Relaxed structures: F-43m ZnSe(110) on Pnma YScO3(001)

2 cells of ZnSe(110) on 1 of YScO3(001), with [001] along [100]; the film is strained by +1.2% and −1.2% in the plane and −0.2% along its normal. The learned potential PET-MAD placed the film on the substrate, for up to three pairs of terminations. DFT then relaxed up to 6 Å on each side of the interface, with the rest of the substrate held and the rest of the film rigid, and the same atoms of each slab alone.

The strained slab of F-43m ZnSe(110) alone (20 Se and 20 Zn atoms), relaxed in r2SCAN+rVV10:
40
Lattice="5.7148 0 0 0 7.8883 0 0 0 32" pbc="T T F"
Se 1.537 1.966 6.891
Se 1.537 5.91 6.891
Zn 2.683 3.938 7.53
Zn 2.683 7.883 7.53
Zn 0.254 1.966 8.953
Zn 0.254 5.91 8.953
Se 4.521 3.937 9.056
Se 4.521 7.882 9.056
Se 1.643 1.964 11.006
Se 1.643 5.908 11.005
Zn 3.09 3.936 11.051
Zn 3.089 7.88 11.051
Zn 0.247 1.961 13.015
Se 4.522 3.933 13.015
Zn 0.247 5.905 13.015
Se 4.522 7.877 13.015
Se 1.664 1.961 15.007
Zn 3.104 3.933 15.007
Se 1.664 5.905 15.007
Zn 3.104 7.877 15.007
Zn 0.247 1.961 16.998
Se 4.522 3.933 16.998
Zn 0.247 5.905 16.998
Se 4.522 7.877 16.998
Se 1.664 1.961 18.989
Zn 3.104 3.933 18.989
Se 1.664 5.905 18.989
Zn 3.104 7.877 18.989
Zn 0.235 1.966 20.953
Se 4.506 3.938 20.997
Zn 0.235 5.911 20.953
Se 4.506 7.882 20.997
Se 1.672 1.969 22.945
Se 1.672 5.913 22.945
Zn 3.117 3.942 23.05
Zn 3.117 7.886 23.05
Zn 5.549 1.97 24.468
Zn 5.549 5.914 24.468
Se 4.404 3.941 25.109
Se 4.404 7.886 25.109
